Relaxed structures from a DFT study of the reaction Al-N + HBr → Al-Br + H-N of one molecule with one Al-N bond in amorphous AlN

They can include metastable forms, forms that only their symmetry keeps from distorting, and reference structures, such as a clean host or a free molecule. Many lattices were held, and may come from another functional. Learned potentials proposed many of the starting structures, and made any amorphous part.

A cell of the film after the reaction (54 Al, 1 Br, 1 H and 54 N atoms), relaxed in r2SCAN+rVV10:
110
Lattice="10.7429 0.1716 0.0752 0.1705 10.4716 0.0191 0.0749 0.0191 10.5014" pbc="T T T"
Al 5.068 0.656 0.085
N 8.47 3.477 0.105
Al 10.497 6.718 0.183
Al 6.944 7.59 0.312
Al 3.652 3.279 0.701
N 5.36 6.73 0.655
N 2.528 7.708 0.717
N 8.428 6.43 0.816
N 10.544 8.486 0.796
Al 8.105 0.321 1.014
Al 4.254 8.195 0.978
Al 2.522 5.958 1.21
N 5.315 3.728 1.428
N 0.658 5.643 1.401
N 7.491 9.092 1.375
N 10.54 2.666 1.693
N 2.223 10.486 1.719
Al 1.406 8.719 1.815
N 5.101 0.685 1.936
Al 9.063 8.171 1.86
Al 8.721 3.078 1.957
N 2.397 3.078 2.099
Al 0.759 3.974 2.053
Al 5.237 5.456 2.074
N 7.641 1.631 2.158
Al 5.886 2.296 2.332
Al 1.263 1.563 2.389
N 4.48 8.704 2.732
Al 6.142 9.591 2.658
N 3.52 5.732 2.8
Al 8.212 5.829 2.755
Br 10.022 10.328 2.755
Al 3.787 10.46 2.834
Al 0.39 6.342 3.142
N 9.341 7.15 3.395
N 8.63 4.161 3.486
N 6.477 5.874 3.453
N 1.557 7.811 3.53
Al 2.78 4.2 3.582
Al 3.476 7.352 3.754
N 0.797 4.612 3.87
Al 7.577 1.311 4.013
H 7.999 9.509 4.133
N 0.865 1.604 4.224
N 6.183 2.501 4.188
N 7.085 9.963 4.289
Al 6.802 4.217 4.361
N 3.778 0.522 4.638
Al 10.185 3.342 4.611
N 8.966 1.866 5.024
N 3.4 3.224 4.991
Al 10.38 0.652 5.075
Al 2.393 1.66 5.204
Al 6.018 6.61 5.163
Al 9.191 7.608 5.2
Al 4.824 2.083 5.265
N 4.557 7.772 5.318
Al 0.979 8.162 5.304
N 10.086 9.292 5.362
Al 0.91 5.21 5.674
N 2.613 5.897 5.754
Al 3.997 9.545 5.796
N 5.834 4.88 5.968
N 10.652 6.893 6.133
N 7.485 7.495 6.096
Al 6.812 9.274 6.065
Al 3.734 4.529 6.238
N 10.706 3.89 6.403
N 2.28 8.92 6.424
Al 3.305 7.271 6.687
Al 8.817 1.671 6.809
N 10.503 0.816 7.059
N 2.377 1.399 7.09
N 5.304 9.78 7.13
Al 9.669 9.755 7.054
N 5.292 2.321 7.185
N 7.913 10.5 7.154
Al 1.216 2.826 7.426
Al 6.404 3.888 7.472
Al 1.608 10.352 7.495
Al 6.083 0.782 7.746
N 8.123 2.997 7.85
N 2.821 3.938 7.763
Al 9.661 4.168 7.934
Al 7.354 6.673 7.885
Al 10.302 7.049 7.971
Al 3.645 2.309 8.162
N 8.968 5.816 8.426
N 3.88 7.254 8.474
N 9.652 8.763 8.565
Al 5.083 8.693 8.666
N 6.363 5.222 8.828
Al 7.951 9.619 8.906
N 0.397 3.399 9.023
N 6.869 8.127 9.014
Al 1.862 4.772 9.103
N 0.956 6.475 9.054
N 1.658 9.711 9.254
Al 2.277 7.837 9.398
Al 7.958 2.127 9.516
N 6.706 0.738 9.575
Al 4.738 5.864 9.6
Al 10.618 9.728 9.868
N 3.685 1.77 9.982
Al 7.976 5.122 9.967
N 9.372 0.838 10.101
N 4.49 9.555 10.192
N 3.248 4.914 10.341
Al 2.714 0.109 10.36
Al 10.277 2.611 10.397

A cell of the film after the reaction (54 Al, 1 Br, 1 H and 54 N atoms), relaxed in r2SCAN+rVV10:
110
Lattice="10.7429 0.1716 0.0752 0.1705 10.4716 0.0191 0.0749 0.0191 10.5014" pbc="T T T"
Al 5.073 0.647 0.097
N 8.48 3.467 0.1
Al 10.477 6.714 0.199
Al 6.958 7.583 0.324
Al 3.672 3.279 0.703
N 5.367 6.726 0.656
N 2.544 7.713 0.721
N 8.436 6.413 0.813
N 10.546 8.482 0.804
Al 8.017 0.335 0.952
Al 4.276 8.205 0.982
Al 2.535 5.962 1.211
N 5.331 3.726 1.433
N 0.67 5.639 1.392
N 7.498 9.09 1.361
N 10.559 2.67 1.688
N 2.25 10.49 1.714
Al 1.415 8.73 1.804
N 5.13 0.677 1.937
Al 9.072 8.232 1.904
Al 8.733 3.061 1.961
Al 0.773 3.974 2.049
N 2.414 3.086 2.097
Al 5.246 5.455 2.076
N 7.66 1.62 2.158
Al 5.91 2.29 2.337
Al 1.291 1.569 2.379
Al 8.218 5.83 2.732
N 4.502 8.703 2.736
Al 6.204 9.583 2.747
Br 10.082 10.376 2.723
N 3.527 5.734 2.805
Al 3.821 10.458 2.829
Al 0.396 6.335 3.119
N 9.353 7.144 3.399
N 8.646 4.17 3.48
N 6.488 5.873 3.455
N 1.556 7.808 3.511
Al 2.794 4.198 3.583
Al 3.495 7.368 3.731
N 0.8 4.619 3.869
Al 7.56 1.218 4.021
N 0.892 1.645 4.217
N 6.21 2.5 4.186
N 7.108 9.952 4.313
Al 6.811 4.211 4.353
N 3.763 0.527 4.634
Al 10.173 3.362 4.595
H 9.222 9.52 4.656
N 8.97 1.858 5.007
N 3.421 3.229 4.995
Al 10.427 0.727 5.083
Al 2.411 1.676 5.208
Al 4.848 2.066 5.25
Al 6.003 6.601 5.165
Al 9.12 7.476 5.213
N 4.536 7.759 5.317
Al 0.99 8.117 5.262
N 9.986 9.28 5.323
Al 0.902 5.211 5.671
N 2.591 5.896 5.775
Al 4.01 9.544 5.777
N 5.822 4.874 5.968
Al 6.824 9.286 5.986
N 10.641 6.914 6.136
N 7.464 7.462 6.118
Al 3.742 4.536 6.238
N 10.705 3.894 6.401
N 2.24 8.925 6.392
Al 3.292 7.274 6.687
Al 8.801 1.665 6.789
N 10.503 0.773 7.018
N 2.368 1.407 7.095
N 5.307 9.757 7.127
Al 9.63 9.755 7.068
N 5.301 2.303 7.188
N 7.913 10.496 7.168
Al 1.244 2.862 7.424
Al 6.398 3.876 7.467
Al 1.611 10.351 7.493
Al 6.078 0.755 7.747
N 8.128 2.993 7.837
N 2.839 3.943 7.771
Al 9.663 4.16 7.939
Al 7.341 6.654 7.895
Al 10.301 7.041 7.988
Al 3.655 2.305 8.162
N 8.966 5.807 8.424
N 3.872 7.252 8.471
N 9.658 8.756 8.56
Al 5.086 8.682 8.66
N 6.361 5.204 8.83
Al 7.941 9.592 8.907
N 0.404 3.398 9.019
N 6.867 8.106 9.021
Al 1.87 4.777 9.112
N 0.953 6.474 9.066
N 1.658 9.709 9.251
Al 2.278 7.834 9.408
Al 7.976 2.124 9.499
N 6.729 0.723 9.601
Al 4.743 5.862 9.603
Al 10.618 9.726 9.876
N 3.699 1.769 9.982
Al 7.974 5.109 9.972
N 9.383 0.838 10.094
N 4.496 9.553 10.182
N 3.258 4.914 10.345
Al 2.724 0.107 10.354
Al 10.287 2.606 10.397

A cell of the film after the reaction (54 Al, 1 Br, 1 H and 54 N atoms), relaxed in r2SCAN+rVV10:
110
Lattice="10.9752 -0.1282 -0.0879 -0.1298 10.3361 -0.1407 -0.0897 -0.1391 10.4446" pbc="T T T"
Al 9.183 2.583 -0.1
Al 2.832 6.76 -0.01
Al 9.403 7.287 0
N 5.597 2.498 0.145
N 6.01 5.403 0.111
N 10.546 3.82 0.239
N -0.087 8.303 0.491
Al 0.719 2.478 0.577
Al 7.075 6.784 0.574
N 3.742 8.293 0.683
Al 3.793 2.517 0.802
Al 10.814 9.955 0.903
N 1.59 5.937 1.07
Al 2.595 9.768 1.098
N 6.393 0.202 1.222
Al 7.55 9.27 1.22
N 8.727 6.14 1.291
N 8.437 2.763 1.647
Al 9.561 4.557 1.608
Al 6.709 2.017 1.666
N 3.534 0.983 1.828
Al 5.323 4.927 1.821
Al 0.734 7.392 1.809
N 6.652 7.794 2.103
N 9.15 9.917 2.081
N 3.878 3.725 2.153
Al 4.769 7.879 2.242
N 1.212 9.831 2.402
N 0.511 2.25 2.547
Al 5.1 0.324 2.582
Al 9.56 1.428 2.591
Al 2.741 5.183 2.565
N 4.302 6.215 2.813
Al 7.777 6.495 2.887
Al 2.017 1.177 3.014
N 6.792 4.896 3.061
N 5.901 1.81 3.387
N 9.87 4.585 3.44
Al 8.2 3.605 3.542
N 4.554 9.241 3.49
N 0.556 7.354 3.56
Al 4.307 2.735 3.762
Al 8.82 9.17 3.811
Al 0.436 3.691 3.922
Al 0.638 9.14 3.98
N 8.774 1.858 4.175
N 1.869 4.859 4.173
Al 5.441 5.54 4.266
Al 10.241 6.249 4.323
N 8.702 7.273 4.263
N 2.909 1.405 4.66
Al 7.011 1.316 4.843
Al 5.865 8.771 4.785
N 7.382 9.813 4.843
Al 3.392 9.86 4.883
N 4.664 4.048 5.002
N 10.257 9.85 5.016
Al 1.714 6.972 5.123
N 1.889 8.899 5.317
N 5.998 6.925 5.369
Al 9.956 1.524 5.557
Al 3.049 4.62 5.599
N 0.254 3.035 5.709
Br 7.527 3.719 5.726
Al 7.804 6.751 5.878
N 0.198 6.506 6.121
N 4.627 9.235 6.149
Al 1.888 2.095 6.226
N 3.125 6.358 6.28
Al 8.653 9.604 6.299
Al 0.71 9.598 6.523
N 6.004 1.622 6.615
Al 4.976 3.198 6.644
Al 10.851 4.607 6.582
Al 4.642 7.419 6.608
N 8.972 5.501 6.827
N 3.11 3.242 7.015
N 8.178 8.05 7.133
N 9.181 0.95 7.185
Al 5.278 0.146 7.477
N 1.279 0.875 7.542
H 6.52 4.675 7.484
Al 9.884 7.111 7.465
Al 7.551 1.562 7.819
Al 2.179 6.167 7.865
N 10.668 8.855 7.86
N 5.668 4.379 7.97
N 0.957 4.715 8.229
Al 10.534 0.416 8.434
Al 8.827 4.739 8.444
N 5.261 7.561 8.423
Al 7.02 8.508 8.513
N 6.8 0.027 8.644
Al 2.499 3.756 8.694
N 2.203 7.663 8.895
N 4.112 0.091 9.009
N 8.005 3.115 8.99
Al 5.016 5.79 8.98
Al 2.379 0.828 9.098
N 9.899 6.07 9.147
Al 3.83 8.582 9.218
N 3.315 5.32 9.257
Al 0.762 8.61 9.385
Al 6.306 3.673 9.617
Al 0.323 5.179 9.937
Al 5.658 0.557 10.015
N 2.273 2.49 10.037
N 7.754 8.072 10.127
N 10.218 0.973 10.233
N 1.387 10.123 10.185

A cell of the film after the reaction (54 Al, 1 Br, 1 H and 54 N atoms), relaxed in r2SCAN+rVV10:
110
Lattice="10.7071 0.0089 -0.0502 0.0083 10.5959 -0.0357 -0.0521 -0.0339 10.4276" pbc="T T T"
Al 9.824 8.861 0.018
Al 1.89 9.559 -0.011
N 4.405 5.329 0.11
Al 4.596 9.596 0.135
N 0.104 6.052 0.373
Al 6.871 8.506 0.544
Al 0.387 4.233 0.718
Al 8.952 6.163 0.697
N 5.142 7.932 0.699
N 3.808 2.307 0.834
Al 3.25 4.125 0.935
H 6.391 0.434 0.977
Al 8.479 3.177 1.138
N 8.515 7.949 1.131
N 0.616 8.966 1.138
N 3.264 9.945 1.292
N 6.536 3.654 1.365
Al 8.654 0.229 1.465
N 6.709 10.231 1.513
Al 0.97 7.171 1.601
N 2.84 6.993 1.796
Al 3.07 1.037 1.946
Al 4.564 6.229 1.887
N 8.814 4.871 2.001
Al 5.042 2.848 2.115
N 9.076 1.864 2.269
N 0.71 3.99 2.661
Al 7.197 4.687 2.74
Al 3.234 8.617 2.67
N 3.908 4.376 2.798
Al 0.636 9.967 2.759
N 6.049 6.08 2.941
N 1.546 1.061 3.044
N 10.485 7.023 3.019
Al 9.003 8.211 2.96
N 9.483 10.009 3.008
Al 5.754 10.398 3.148
Al 10.101 5.233 3.249
N 4.614 1.395 3.289
Al 0.094 2.294 3.303
N 4.832 8.85 3.674
Al 8.652 0.92 3.847
Al 2.198 4.346 3.821
N 1.746 8.963 3.899
Al 6.02 7.452 4.126
Al 5.245 4.871 4.229
N 6.785 3.646 4.285
Al 2.93 1.416 4.448
N 7.791 8.027 4.442
N 6.96 0.457 4.474
Al 0.871 7.423 4.473
Al 5.9 2.007 4.718
N 9.667 2.012 4.939
N 1.721 5.811 4.941
N 2.38 3.012 5.032
N 9.427 5.099 5.008
Al 8.503 3.538 5.372
N 4.95 6.236 5.407
Al 4.339 9.143 5.442
Al 8.684 6.801 5.555
Al 7.395 9.624 5.62
N 3.433 0.163 5.73
Al 1.96 9.596 5.654
Al 3.16 6.296 6.039
N 10.429 7.468 5.96
Al 0.222 5.592 6.143
N 5.046 2.557 6.226
N 2.939 8.147 6.296
N 5.874 8.815 6.36
Al 9.951 0.938 6.463
Al 3.395 3.284 6.483
N 0.714 10.259 6.765
Al 5.777 7.042 6.877
N 8.737 10.113 6.866
N 7.573 6.559 7.059
Al 10.182 8.882 7.126
Al 4.332 0.977 7.228
N 8.133 3.458 7.229
N 3.054 4.889 7.357
N 6.2 0.708 7.631
Al 6.398 2.591 7.56
Al 1.394 0.93 7.945
N 10.516 1.921 7.938
N 0.191 5.017 7.937
N 2.847 2.134 7.952
Al 7.397 4.981 7.995
Al 5.755 9.571 8.042
Al 3.293 8.302 8.073
Al 9.704 3.517 8.325
Al 1.737 4.075 8.331
N 4.633 7.022 8.339
N 5.841 4.138 8.527
Al 4.401 5.225 8.543
Al 7.991 10.506 8.602
Al 8.053 7.385 8.674
N 9.857 7.967 8.769
N 4.077 9.9 8.772
Al 0.467 6.658 9.114
N 7.084 8.924 9.15
N 2.096 7.798 9.394
N 7.716 5.766 9.718
N 1.433 0.657 9.834
Al 10.38 1.393 9.788
Al 2.674 2.057 9.824
Br 7.027 1.753 9.944
N 1.861 3.774 10.139
N 9.253 10.568 10.108
N 9.758 3.151 10.228
Al 3.667 7.055 10.246
Al 6.19 4.694 10.301

A cell of the film after the gas was taken out (54 Al and 54 N atoms), relaxed in r2SCAN+rVV10:
108
Lattice="10.7071 0.0089 -0.0502 0.0083 10.5959 -0.0357 -0.0521 -0.0339 10.4276" pbc="T T T"
Al 9.778 8.924 0.032
Al 1.932 9.552 0.009
N 4.442 5.344 0.089
Al 4.797 9.809 0.328
N 0.108 6.047 0.376
Al 6.873 8.506 0.544
Al 0.392 4.235 0.715
Al 8.956 6.163 0.7
N 5.135 7.964 0.705
N 3.79 2.277 0.827
Al 3.292 4.131 0.926
N 8.512 7.938 1.127
N 0.596 8.984 1.12
Al 8.514 3.196 1.15
N 6.602 3.478 1.258
N 3.263 9.961 1.315
N 6.519 10.271 1.344
Al 8.376 0.262 1.43
Al 0.965 7.184 1.601
Al 4.568 6.322 1.81
N 2.82 6.998 1.837
Al 3.034 1.041 1.978
N 8.782 4.869 2.01
Al 5.07 2.746 2.07
N 9.007 1.852 2.256
N 0.681 3.972 2.675
Al 7.153 4.598 2.705
Al 3.212 8.627 2.682
Al 0.58 9.971 2.748
N 3.91 4.338 2.757
N 6.04 6.034 2.865
Al 8.979 8.2 2.946
N 10.467 7.015 3.019
N 9.408 10.004 2.965
N 1.507 1.069 3.077
Al 5.748 10.39 3.06
N 4.583 1.37 3.312
Al 0.04 2.278 3.28
Al 10.081 5.226 3.254
N 4.831 8.846 3.68
Al 8.626 0.899 3.834
Al 2.213 4.335 3.805
N 1.706 8.974 3.899
Al 6.008 7.417 4.05
Al 5.188 4.886 4.157
N 6.7 3.613 4.283
N 7.764 7.982 4.434
N 6.939 0.423 4.454
Al 2.927 1.401 4.475
Al 0.866 7.41 4.465
Al 5.855 1.952 4.751
N 9.64 1.996 4.926
N 1.728 5.8 4.942
N 2.538 3.047 5.037
N 9.417 5.072 5.014
Al 8.477 3.518 5.376
N 4.981 6.262 5.378
Al 4.357 9.176 5.447
Al 8.678 6.77 5.55
Al 7.412 9.569 5.571
Al 1.953 9.583 5.654
N 3.408 0.164 5.784
Al 3.184 6.286 6.031
N 10.419 7.445 5.954
Al 0.229 5.579 6.14
N 2.958 8.142 6.285
N 5.122 2.324 6.393
N 5.875 8.939 6.436
Al 9.925 0.91 6.45
Al 3.501 3.227 6.529
N 8.725 10.078 6.832
N 0.701 10.246 6.764
Al 5.797 7.116 6.863
N 7.569 6.55 7.055
Al 10.178 8.863 7.113
N 8.145 3.453 7.239
N 3.136 4.862 7.349
Al 4.249 0.901 7.411
Al 6.465 2.534 7.687
N 10.464 1.888 7.937
N 0.235 5.006 7.935
Al 1.345 0.921 7.957
N 2.798 2.139 7.982
Al 7.397 4.968 7.99
Al 3.315 8.359 8.053
Al 5.818 9.612 8.168
N 6.433 0.802 8.254
Al 9.723 3.521 8.307
Al 1.796 4.078 8.328
N 4.651 7.038 8.326
Al 4.459 5.223 8.547
N 5.873 4.081 8.569
Al 8.02 10.465 8.606
Al 8.093 7.346 8.677
N 9.882 7.992 8.783
N 4.104 9.972 8.772
Al 0.502 6.688 9.134
N 7.145 8.842 9.151
N 2.137 7.824 9.385
N 7.745 5.729 9.711
N 1.379 0.642 9.846
Al 10.329 1.391 9.792
Al 2.616 2.045 9.855
Al 3.764 7.118 10.145
N 9.101 0.065 10.161
N 9.719 3.146 10.213
N 1.864 3.781 10.152
Al 6.224 4.648 10.306

A cell of the film after the reaction (54 Al, 1 Br, 1 H and 54 N atoms), relaxed in r2SCAN+rVV10:
110
Lattice="10.9752 -0.1282 -0.0879 -0.1298 10.3361 -0.1407 -0.0897 -0.1391 10.4446" pbc="T T T"
Al 9.396 7.132 -0.169
Al 0.762 2.352 0.006
Al 2.951 6.806 0.028
N 10.508 3.761 0.12
N 5.638 2.488 0.179
N 6.039 5.376 0.175
N -0.098 8.192 0.403
Al 7.104 6.782 0.516
N 3.81 8.359 0.714
Al 3.844 2.541 0.859
Al 10.692 9.928 0.891
H 1.23 5.477 1.027
Al 2.617 9.844 1.099
N 6.395 0.191 1.235
N 8.751 6.027 1.194
Al 7.562 9.267 1.194
N 1.908 6.16 1.385
N 8.498 2.636 1.589
Al 6.75 2.022 1.738
Al 9.429 4.364 1.677
N 3.495 1.015 1.905
Al 5.491 4.944 1.932
Al 0.859 7.644 1.883
Br 1.435 3.237 2.012
N 6.705 7.778 2.045
N 9.101 9.97 2.113
N 4.102 3.763 2.238
Al 4.838 7.908 2.258
N 1.169 9.71 2.347
Al 5.079 0.333 2.583
Al 2.94 5.232 2.767
Al 7.848 6.49 2.797
Al 9.374 1.507 2.892
N 4.459 6.255 2.9
Al 1.879 1.135 3.209
N 6.943 4.935 3.284
N 5.903 1.761 3.423
N 9.931 4.566 3.497
N 4.555 9.25 3.501
N 0.546 7.346 3.596
N 0.108 1.741 3.748
Al 4.387 2.741 3.841
Al 8.807 9.122 3.784
Al 0.593 9.119 4.022
Al 0.436 3.658 4.183
N 8.689 7.287 4.174
Al 5.517 5.614 4.334
Al 10.21 6.261 4.279
Al 8.31 4.017 4.381
N 1.937 4.921 4.352
N 8.555 2.163 4.505
N 2.98 1.426 4.735
Al 5.855 8.826 4.788
N 7.386 9.836 4.802
Al 6.97 1.323 4.886
Al 3.406 9.883 4.906
N 4.81 4.102 5.076
N 10.208 9.673 5.062
Al 1.668 6.913 5.157
N 1.907 8.885 5.306
Al 10.106 1.525 5.433
N 5.958 7.03 5.392
Al 3.176 4.673 5.71
Al 7.745 6.743 5.717
N 0.302 3.114 5.987
N 8.454 4.936 6.062
N -0.002 6.509 6.13
N 4.659 9.333 6.171
Al 8.652 9.601 6.219
Al 1.98 2.141 6.293
N 3.126 6.431 6.357
Al 0.732 9.573 6.504
N 6.179 1.767 6.608
Al 4.647 7.508 6.644
Al 5.184 3.358 6.738
Al -0.12 4.749 6.681
N 8.192 7.988 7.028
N 9.264 0.902 7.114
N 3.25 3.299 7.061
Al 9.873 7.239 7.372
Al 5.365 0.25 7.459
N 1.341 0.835 7.52
Al 7.676 1.518 7.807
Al 7.956 4.615 7.802
N 10.733 8.818 7.879
N 6.034 4.514 7.978
Al 2.274 6.243 7.967
N 1.007 4.835 8.217
Al 10.545 0.358 8.346
N 5.32 7.582 8.442
Al 7.064 8.487 8.472
N 6.87 0.014 8.607
Al 2.594 3.833 8.695
N 9.343 5.908 8.676
N 8.004 3.012 8.917
N 4.214 0.104 9
Al 2.5 0.79 9.023
Al 5.143 5.782 8.969
N 2.297 7.736 8.963
Al 10.623 4.778 9.267
N 3.407 5.371 9.271
Al 3.946 8.619 9.264
Al 0.833 8.649 9.408
Al 6.362 3.651 9.657
N 2.434 2.462 9.868
Al 5.744 0.578 10.018
N 10.194 0.901 10.117
N 7.819 8.07 10.088
N 1.528 -0.129 10.322
Al 9.052 2.357 10.292
